Relaxed structures: Pm-3m ScAl3(110) on I4/mcm Mo5Si3(110)

4 cells of ScAl3(110) on 3 of Mo5Si3(110), with [1-1-1] along [1-1-1]; the film is strained by +3.9% and +2.3% in the plane and −1.1% along its normal. The learned potential PET-MAD placed the film on the substrate, for up to three pairs of terminations. DFT then relaxed up to 6 Å on each side of the interface, with the rest of the substrate held and the rest of the film rigid, and the same atoms of each slab alone.

The interface (48 Al, 60 Mo, 16 Sc and 36 Si atoms), relaxed in r2SCAN+rVV10:
160
Lattice="-2.446 6.8119 0 -12.2299 -6.8119 0 0 0 38.4" pbc="T T F"
Si -13.458 0.002 7.243
Si -11.011 0.005 7.236
Si -8.566 0.002 7.243
Si -6.119 0.005 7.236
Si -3.674 0.002 7.243
Si -1.227 0.005 7.236
Mo -9.782 -4.747 8.271
Si -12.229 -3.405 8.258
Si -7.337 -3.405 8.258
Mo -9.786 -2.057 8.271
Mo -4.894 -2.057 8.271
Mo -7.336 2.065 8.271
Mo -2.444 2.065 8.271
Si -4.891 3.407 8.258
Mo -2.448 4.755 8.271
Mo -12.233 -5.776 9.248
Mo -12.229 -1.035 9.249
Mo -7.337 -1.035 9.249
Mo -2.445 -1.035 9.249
Mo -9.787 1.036 9.248
Mo -4.895 1.036 9.248
Mo -11.012 -3.405 10.644
Mo -8.561 -3.407 10.645
Mo -6.12 -3.405 10.644
Si -9.782 -1.106 10.631
Si -4.89 -1.106 10.631
Si -12.234 1.108 10.631
Si -7.342 1.108 10.631
Si -2.45 1.108 10.631
Mo -6.115 3.405 10.645
Mo -3.674 3.407 10.644
Mo -1.223 3.405 10.645
Si -2.444 5.706 10.631
Mo -12.23 -5.809 11.996
Mo -12.229 -1.002 11.996
Mo -7.337 -1.002 11.996
Mo -2.445 -1.002 11.996
Mo -9.784 1.003 11.996
Mo -4.892 1.003 11.996
Si -12.23 -3.406 12.904
Si -7.338 -3.406 12.904
Si -4.892 3.406 12.904
Mo -9.784 -4.764 13.029
Mo -9.784 -2.048 13.029
Mo -4.892 -2.048 13.029
Mo -7.338 2.048 13.029
Mo -2.446 2.048 13.029
Mo -2.446 4.764 13.029
Si -13.453 0 14.031
Si -11.007 0 14.031
Si -8.561 0 14.031
Si -6.115 0 14.031
Si -3.669 0 14.031
Si -1.223 0 14.031
Mo -12.207 -4.762 14.99
Mo -12.215 -2.024 15.025
Mo -4.907 2.024 15.025
Mo -4.915 4.762 14.99
Mo -7.357 -2.053 15.104
Mo -9.765 2.053 15.103
Si -2.446 3.406 15.083
Si -9.725 -3.405 15.187
Si -7.397 3.405 15.187
Mo -9.766 -0.989 16.123
Mo -4.9 -0.961 16.089
Mo -12.221 0.961 16.089
Mo -7.356 0.987 16.124
Mo -2.467 1.013 16.074
Mo -2.426 5.798 16.074
Si -12.24 -5.705 17.293
Si -2.436 -1.107 17.293
Mo -3.66 3.438 17.301
Mo -1.233 3.374 17.301
Mo -10.987 -3.423 17.405
Si -12.204 -1.209 17.445
Si -4.917 1.209 17.444
Mo -6.135 3.423 17.405
Si -7.394 -1.106 17.536
Si -9.728 1.103 17.535
Mo -8.577 -3.429 17.582
Mo -6.099 -3.385 17.582
Mo -4.85 -0.91 18.709
Mo -12.273 0.908 18.712
Mo -2.47 0.907 18.832
Mo -7.368 1.073 18.848
Mo -2.424 5.904 18.832
Mo -9.753 -1.074 18.851
Si -2.447 3.406 19.508
Mo -12.336 -4.884 19.564
Mo -4.788 4.884 19.564
Si -10.189 -3.545 19.806
Mo -12.462 -2.113 19.835
Mo -4.661 2.113 19.835
Si -6.935 3.543 19.806
Mo -6.856 -1.874 19.885
Mo -10.266 1.875 19.883
Al -3.753 -0.445 21.114
Al -13.375 0.442 21.115
Al -10.912 -0.548 21.165
Al -6.215 0.551 21.166
Al -8.59 -2.678 21.448
Al -8.536 2.68 21.45
Al -1.379 2.653 21.593
Al -3.517 4.156 21.594
Sc -1.226 -0.001 22.504
Sc -11.029 -3.493 22.552
Al -13.338 -1.719 22.606
Al -6.153 -1.679 22.623
Sc -8.563 0.001 22.562
Al -10.973 1.68 22.622
Al -3.789 1.716 22.607
Sc -6.097 3.492 22.553
Al -10.962 -6.028 23.986
Al -10.996 -0.85 24.024
Al -3.719 -0.785 23.987
Al -6.131 0.849 24.025
Al -8.596 -2.555 24.112
Al -8.531 2.554 24.114
Al -1.203 2.521 24.162
Al -3.693 4.289 24.162
Al -10.997 -3.429 25.473
Sc -13.433 -1.704 25.502
Sc -6.121 -1.695 25.499
Al -8.563 -0.001 25.479
Al -1.225 -0.001 25.456
Sc -11.005 1.694 25.498
Sc -3.692 1.702 25.503
Al -6.13 3.428 25.473
Al -11.004 -5.965 26.956
Al -8.558 -2.559 26.956
Al -11.014 -0.849 26.96
Al -3.676 -0.849 26.96
Al -6.112 0.847 26.956
Al -8.568 2.557 26.96
Al -1.23 2.557 26.96
Al -3.666 4.253 26.956
Sc -11.012 -3.405 28.325
Sc -8.566 0 28.325
Sc -1.228 0 28.325
Sc -6.12 3.406 28.325
Al -13.456 -1.702 28.379
Al -6.118 -1.702 28.379
Al -11.01 1.704 28.379
Al -3.672 1.704 28.379
Al -11.027 -5.945 29.875
Al -8.581 -2.539 29.875
Al -10.994 -0.864 29.873
Al -3.656 -0.864 29.873
Al -6.135 0.867 29.875
Al -8.548 2.542 29.873
Al -1.21 2.542 29.873
Al -3.689 4.273 29.875
Al -11.012 -3.404 31.216
Sc -13.459 -1.701 31.223
Sc -6.121 -1.701 31.223
Al -8.566 0.002 31.216
Al -1.228 0.002 31.216
Sc -11.013 1.705 31.223
Sc -3.675 1.705 31.223
Al -6.12 3.408 31.216

The strained slab of Pm-3m ScAl3(110) alone (48 Al and 16 Sc atoms), relaxed in r2SCAN+rVV10:
64
Lattice="-2.446 6.8119 0 -12.2299 -6.8119 0 0 0 23.04" pbc="T T F"
Al -10.963 -6.001 6.553
Al -8.517 -2.595 6.553
Al -11.051 -0.817 6.553
Al -3.713 -0.817 6.553
Al -6.071 0.811 6.553
Al -8.605 2.589 6.553
Al -1.267 2.589 6.553
Al -3.625 4.217 6.553
Al -13.453 -1.706 7.671
Al -6.116 -1.706 7.671
Al -11.007 1.7 7.67
Al -3.67 1.7 7.671
Sc -11.007 -3.409 7.906
Sc -8.561 -0.003 7.906
Sc -1.223 -0.003 7.906
Sc -6.115 3.403 7.906
Al -11.001 -5.971 9.319
Al -8.555 -2.565 9.319
Al -11.014 -0.848 9.318
Al -3.676 -0.848 9.319
Al -6.109 0.841 9.319
Al -8.568 2.558 9.319
Al -1.23 2.558 9.318
Al -3.663 4.247 9.319
Al -11.008 -3.41 10.736
Sc -13.453 -1.707 10.732
Sc -6.115 -1.707 10.732
Al -8.562 -0.004 10.736
Al -1.224 -0.004 10.736
Sc -11.007 1.699 10.732
Sc -3.669 1.699 10.732
Al -6.116 3.403 10.736
Al -11.002 -5.968 12.203
Al -8.556 -2.562 12.203
Al -11.012 -0.852 12.207
Al -3.674 -0.852 12.207
Al -6.11 0.844 12.203
Al -8.566 2.554 12.207
Al -1.228 2.554 12.207
Al -3.664 4.25 12.203
Sc -11.01 -3.409 13.572
Al -13.454 -1.706 13.626
Al -6.116 -1.706 13.626
Sc -8.564 -0.003 13.572
Sc -1.226 -0.003 13.572
Al -11.008 1.7 13.626
Al -3.67 1.7 13.626
Sc -6.118 3.403 13.572
Al -11.025 -5.948 15.122
Al -8.579 -2.542 15.122
Al -10.992 -0.867 15.12
Al -3.654 -0.867 15.12
Al -6.133 0.864 15.122
Al -8.546 2.538 15.12
Al -1.209 2.538 15.12
Al -3.687 4.27 15.122
Al -11.011 -3.407 16.463
Sc -13.458 -1.705 16.47
Sc -6.12 -1.705 16.47
Al -8.565 -0.001 16.463
Al -1.227 -0.001 16.463
Sc -11.012 1.701 16.47
Sc -3.674 1.701 16.47
Al -6.119 3.405 16.463

The interface (48 Al, 60 Mo, 16 Sc and 36 Si atoms), relaxed in r2SCAN+rVV10:
160
Lattice="-2.446 6.8119 0 -12.2299 -6.8119 0 0 0 38.4" pbc="T T F"
Si -13.458 0.002 7.072
Si -11.011 0.005 7.065
Si -8.566 0.002 7.072
Si -6.119 0.005 7.065
Si -3.674 0.002 7.072
Si -1.227 0.005 7.065
Mo -9.782 -4.747 8.101
Si -12.229 -3.405 8.087
Si -7.337 -3.405 8.087
Mo -9.786 -2.057 8.1
Mo -4.894 -2.057 8.1
Mo -7.336 2.065 8.101
Mo -2.444 2.065 8.101
Si -4.891 3.407 8.087
Mo -2.448 4.755 8.1
Mo -12.233 -5.776 9.077
Mo -12.229 -1.035 9.079
Mo -7.337 -1.035 9.079
Mo -2.445 -1.035 9.079
Mo -9.787 1.036 9.077
Mo -4.895 1.036 9.077
Mo -11.012 -3.405 10.473
Mo -8.561 -3.407 10.474
Mo -6.12 -3.405 10.473
Si -9.782 -1.106 10.46
Si -4.89 -1.106 10.46
Si -12.234 1.108 10.46
Si -7.342 1.108 10.46
Si -2.45 1.108 10.46
Mo -6.115 3.405 10.474
Mo -3.674 3.407 10.473
Mo -1.223 3.405 10.474
Si -2.444 5.706 10.46
Mo -12.23 -5.809 11.825
Mo -12.229 -1.002 11.825
Mo -7.337 -1.002 11.825
Mo -2.445 -1.002 11.825
Mo -9.784 1.003 11.825
Mo -4.892 1.003 11.825
Si -12.23 -3.406 12.733
Si -7.338 -3.406 12.733
Si -4.892 3.406 12.733
Mo -9.784 -4.764 12.858
Mo -9.784 -2.048 12.858
Mo -4.892 -2.048 12.858
Mo -7.338 2.048 12.858
Mo -2.446 2.048 12.858
Mo -2.446 4.764 12.858
Si -13.453 0 13.86
Si -11.007 0 13.86
Si -8.561 0 13.86
Si -6.115 0 13.86
Si -3.669 0 13.86
Si -1.223 0 13.86
Mo -4.917 4.764 14.846
Mo -12.204 -4.775 14.863
Mo -12.222 -2.043 14.87
Mo -7.342 -2.047 14.876
Mo -9.774 2.047 14.869
Mo -4.9 2.035 14.869
Si -2.438 3.42 14.944
Si -9.768 -3.416 14.993
Si -7.361 3.412 14.993
Mo -9.763 -1.029 15.919
Mo -4.891 -0.957 15.925
Mo -12.23 0.967 15.919
Mo -7.343 0.999 15.929
Mo -2.468 1.043 15.92
Mo -2.427 5.82 15.915
Si -2.396 -1.054 17.16
Si -9.767 1.094 17.206
Mo -1.23 3.378 17.193
Mo -3.684 3.464 17.175
Si -12.302 -5.687 17.258
Mo -10.973 -3.449 17.29
Mo -8.569 -3.438 17.302
Si -12.204 -1.199 17.264
Si -7.369 -1.139 17.268
Si -4.873 1.211 17.308
Mo -8.551 3.402 17.317
Mo -6.15 3.434 17.27
Mo -4.889 -0.981 18.476
Mo -12.265 0.915 18.501
Mo -7.27 1.036 18.614
Mo -2.335 5.89 18.642
Mo -9.807 -1.045 18.651
Mo -2.539 0.97 18.743
Si -2.498 3.513 19.366
Mo -4.946 4.865 19.389
Mo -9.684 1.771 19.499
Mo -12.236 -4.766 19.611
Mo -12.163 -2.272 19.593
Mo -7.435 -1.945 19.601
Si -9.65 -3.675 19.72
Mo -4.923 2.166 19.718
Si -7.431 3.526 19.784
Al -1.157 -0.065 20.945
Sc -4.819 -0.619 21.229
Sc -12.415 0.051 21.222
Al -9.815 -1.681 21.295
Al -7.398 1.225 21.285
Sc -7.376 -3.692 21.71
Sc -2.425 2.533 21.669
Al -4.861 4.324 21.797
Al -12.127 -2.912 22.367
Al -7.414 -1.154 22.752
Al -9.877 0.562 22.839
Al -5.035 1.884 22.769
Al -2.395 5.292 22.943
Al -9.859 -4.531 22.954
Al -7.329 3.769 22.955
Al -2.666 0.224 23.131
Sc -12.327 -5.582 24.139
Al -12.33 -0.417 24.216
Sc -9.864 -2.039 24.275
Al -5.028 -0.525 24.305
Sc -7.456 1.263 24.328
Al -7.452 -3.809 24.427
Al -2.507 2.864 24.413
Sc -4.954 4.53 24.469
Al -9.918 -4.684 25.738
Al -12.315 -3.002 25.682
Al -7.44 -1.283 25.745
Al -9.899 0.43 25.742
Al -4.957 2.017 25.75
Al -2.487 5.503 25.731
Al -2.484 0.349 25.82
Al -7.429 3.788 25.779
Al -12.317 -5.569 27.195
Sc -7.426 -3.865 27.216
Al -9.871 -2.163 27.195
Sc -12.318 -0.458 27.216
Sc -4.98 -0.459 27.216
Al -7.425 1.243 27.195
Sc -2.534 2.947 27.216
Al -4.979 4.649 27.195
Al -9.872 -4.717 28.627
Al -12.318 -3.01 28.632
Al -7.426 -1.311 28.627
Al -9.872 0.396 28.632
Al -2.534 0.396 28.632
Al -4.98 2.095 28.627
Al -7.426 3.802 28.632
Al -2.534 5.501 28.627
Sc -12.317 -5.567 30.039
Sc -9.871 -2.161 30.039
Sc -7.425 1.245 30.039
Sc -4.979 4.65 30.039
Al -7.425 -3.865 30.271
Al -12.317 -0.459 30.271
Al -4.979 -0.459 30.271
Al -2.533 2.947 30.271
Al -9.795 -4.764 31.384
Al -12.383 -2.963 31.388
Al -7.349 -1.358 31.384
Al -9.937 0.443 31.388
Al -2.599 0.443 31.388
Al -4.903 2.048 31.384
Al -7.491 3.849 31.388
Al -2.457 5.454 31.384

The strained slab of Pm-3m ScAl3(110) alone (48 Al and 16 Sc atoms), relaxed in r2SCAN+rVV10:
64
Lattice="-2.446 6.8119 0 -12.2299 -6.8119 0 0 0 23.04" pbc="T T F"
Al -11 -3.649 6.57
Sc -13.445 -1.946 6.569
Sc -6.108 -1.946 6.569
Al -8.554 -0.243 6.57
Al -1.216 -0.243 6.57
Sc -10.999 1.46 6.569
Sc -3.662 1.46 6.569
Al -6.108 3.163 6.57
Al -8.569 -2.795 7.908
Al -10.984 -1.097 7.909
Al -3.646 -1.097 7.909
Al -13.461 0.611 7.908
Al -6.123 0.611 7.908
Al -8.538 2.309 7.909
Al -1.2 2.309 7.909
Al -3.677 4.017 7.908
Sc -10.998 -3.65 9.449
Al -13.444 -1.947 9.417
Al -6.106 -1.947 9.417
Sc -8.552 -0.244 9.449
Sc -1.214 -0.244 9.449
Al -10.998 1.459 9.417
Al -3.66 1.459 9.417
Sc -6.106 3.162 9.449
Al -8.524 -2.817 10.803
Al -11.024 -1.079 10.804
Al -3.686 -1.079 10.804
Al -13.416 0.589 10.803
Al -6.078 0.589 10.803
Al -8.578 2.327 10.804
Al -1.24 2.327 10.804
Al -3.632 3.995 10.803
Al -10.996 -3.652 12.275
Sc -13.442 -1.948 12.296
Sc -6.104 -1.948 12.296
Al -8.55 -0.246 12.275
Al -1.212 -0.246 12.275
Sc -10.996 1.458 12.296
Sc -3.658 1.458 12.296
Al -6.104 3.16 12.275
Al -8.551 -2.8 13.707
Al -10.996 -1.093 13.712
Al -3.658 -1.093 13.712
Al -13.443 0.606 13.707
Al -6.105 0.606 13.707
Al -8.55 2.313 13.712
Al -1.212 2.313 13.712
Al -3.659 4.012 13.707
Sc -10.995 -3.651 15.119
Sc -8.549 -0.245 15.119
Sc -1.211 -0.245 15.119
Sc -6.103 3.161 15.119
Al -13.441 -1.948 15.35
Al -6.103 -1.948 15.35
Al -10.995 1.458 15.35
Al -3.657 1.458 15.35
Al -8.474 -2.847 16.464
Al -11.061 -1.047 16.468
Al -3.723 -1.047 16.468
Al -13.366 0.559 16.464
Al -6.028 0.559 16.464
Al -8.615 2.359 16.468
Al -1.277 2.359 16.468
Al -3.582 3.965 16.464

The interface (48 Al, 60 Mo, 16 Sc and 36 Si atoms), relaxed in r2SCAN+rVV10:
160
Lattice="-2.446 6.8119 0 -12.2299 -6.8119 0 0 0 38.4" pbc="T T F"
Si -11.011 0 7.035
Si -6.119 0 7.035
Si -1.227 0 7.035
Si -12.22 -3.41 7.922
Si -7.329 -3.41 7.922
Si -4.883 3.402 7.922
Mo -9.757 -4.761 7.984
Mo -9.808 -2.048 7.987
Mo -4.916 -2.048 7.987
Mo -7.311 2.051 7.984
Mo -2.419 2.051 7.984
Mo -2.47 4.764 7.987
Mo -12.13 -5.793 8.899
Mo -12.327 -1.023 8.904
Mo -7.435 -1.023 8.904
Mo -2.543 -1.023 8.904
Mo -9.684 1.019 8.899
Mo -4.792 1.019 8.899
Mo -13.442 -3.414 10.287
Mo -11.017 -3.397 10.291
Mo -8.55 -3.414 10.287
Mo -6.125 -3.397 10.291
Si -9.813 -1.108 10.296
Si -4.921 -1.108 10.296
Si -12.201 1.111 10.296
Si -7.309 1.111 10.296
Si -2.417 1.111 10.296
Mo -6.105 3.398 10.287
Mo -3.679 3.414 10.291
Si -2.475 5.704 10.296
Mo -12.231 -5.81 11.637
Mo -12.229 -1 11.637
Mo -7.337 -1 11.637
Mo -2.445 -1 11.637
Mo -9.785 1.002 11.637
Mo -4.893 1.002 11.637
Si -12.23 -3.406 12.553
Si -7.338 -3.406 12.553
Si -4.892 3.406 12.553
Mo -9.784 -4.764 12.678
Mo -9.784 -2.048 12.678
Mo -4.892 -2.048 12.678
Mo -7.338 2.048 12.678
Mo -2.446 2.048 12.678
Mo -2.446 4.764 12.678
Si -13.453 0 13.681
Si -11.007 0 13.681
Si -8.561 0 13.681
Si -6.115 0 13.681
Si -3.669 0 13.681
Si -1.223 0 13.681
Mo -12.23 -4.764 14.683
Mo -12.23 -2.048 14.683
Mo -7.338 -2.048 14.683
Mo -9.784 2.048 14.683
Mo -4.892 2.048 14.683
Mo -4.892 4.764 14.683
Si -9.808 -3.404 14.802
Si -7.332 3.399 14.792
Si -2.44 3.404 14.814
Mo -4.881 -1.011 15.709
Mo -12.251 0.999 15.73
Mo -7.362 0.99 15.727
Mo -9.789 -0.999 15.752
Mo -2.44 0.978 15.76
Mo -2.433 5.825 15.757
Si -7.36 -1.136 17.032
Si -4.884 1.096 17.018
Si -12.247 -5.684 17.127
Mo -10.983 -3.398 17.11
Mo -8.575 -3.413 17.052
Si -2.42 -1.158 17.12
Si -12.252 -1.119 17.065
Si -9.816 1.125 17.061
Mo -8.546 3.41 17.059
Mo -6.127 3.394 17.072
Mo -3.642 3.389 17.083
Mo -1.226 3.415 17.097
Mo -4.898 -1.042 18.402
Mo -12.211 1.036 18.403
Mo -7.406 0.989 18.401
Mo -9.801 -0.955 18.48
Mo -2.427 0.935 18.502
Mo -2.471 5.819 18.525
Mo -4.837 1.95 19.321
Mo -9.65 2.188 19.343
Mo -7.385 -1.992 19.356
Mo -12.105 -1.942 19.409
Si -7.306 3.373 19.408
Si -2.42 3.394 19.417
Mo -12.271 -4.676 19.479
Si -9.694 -3.39 19.455
Mo -4.865 4.626 19.486
Si -13.424 0.14 20.407
Si -6.212 0.171 20.419
Si -3.738 -0.273 20.465
Al -8.789 -0.184 20.929
Al -1.204 -0.073 21.062
Sc -11.27 1.38 21.409
Al -11.121 -3.5 21.588
Sc -5.82 -2.088 21.607
Sc -3.323 1.968 21.64
Al -5.948 3.052 21.564
Sc -13.671 -2.127 21.671
Al -8.529 -2.77 22.7
Al -8.605 2.147 22.722
Al -11.037 -1.125 22.875
Al -3.607 -0.887 22.977
Al -13.459 0.523 22.999
Al -6.072 0.571 22.95
Al -0.978 2.236 22.989
Al -3.87 4.291 22.959
Sc -8.576 -0.282 24.289
Al -10.981 1.441 24.308
Sc -6.162 3.184 24.335
Sc -10.916 -3.65 24.373
Al -13.438 -1.925 24.447
Al -6.122 -1.918 24.387
Sc -1.209 -0.178 24.39
Al -3.664 1.505 24.427
Al -8.57 2.289 25.748
Al -8.529 -2.797 25.761
Al -10.992 -1.079 25.776
Al -3.673 -1.054 25.817
Al -13.427 0.609 25.826
Al -6.125 0.614 25.792
Al -1.192 2.325 25.818
Al -3.686 4.055 25.802
Al -10.997 -3.636 27.228
Sc -13.443 -1.932 27.249
Sc -6.105 -1.932 27.249
Al -8.551 -0.23 27.228
Al -1.213 -0.23 27.228
Sc -10.997 1.474 27.249
Sc -3.659 1.474 27.249
Al -6.105 3.176 27.228
Al -8.552 -2.784 28.661
Al -10.997 -1.077 28.666
Al -3.659 -1.077 28.666
Al -13.444 0.622 28.661
Al -6.106 0.622 28.661
Al -8.551 2.329 28.666
Al -1.213 2.329 28.666
Al -3.66 4.028 28.661
Sc -10.996 -3.635 30.073
Sc -8.55 -0.229 30.073
Sc -1.212 -0.229 30.073
Sc -6.104 3.177 30.073
Al -13.442 -1.932 30.304
Al -6.104 -1.932 30.304
Al -10.996 1.474 30.304
Al -3.658 1.474 30.304
Al -8.475 -2.831 31.418
Al -11.062 -1.031 31.422
Al -3.724 -1.031 31.422
Al -13.367 0.575 31.418
Al -6.029 0.575 31.418
Al -8.616 2.375 31.422
Al -1.278 2.375 31.422
Al -3.583 3.981 31.418
